Relaxed structures: RbSn2PCl6

In RbSn2PCl6, every Rb atom was replaced by K or Cs. Each began in the structure of RbSn2PCl6, and the atoms and the lattice relaxed within its symmetry.

KSn2PCl6 (P4/mmm), held on the lattice of RbSn2PCl6, relaxed in PBEsol (VASP):
{"group": "P4/mmm", "cell": {"a": 5.286, "c": 10.781}, "sites": [["Cl", "1a", 0, 0, 0], ["Cl", "1b", 0, 0, 0.5], ["Cl", "4i", 0, 0.5, 0.2803], ["K", "1d", 0.5, 0.5, 0.5], ["P", "1c", 0.5, 0.5, 0], ["Sn", "2g", 0, 0, 0.2484]]}
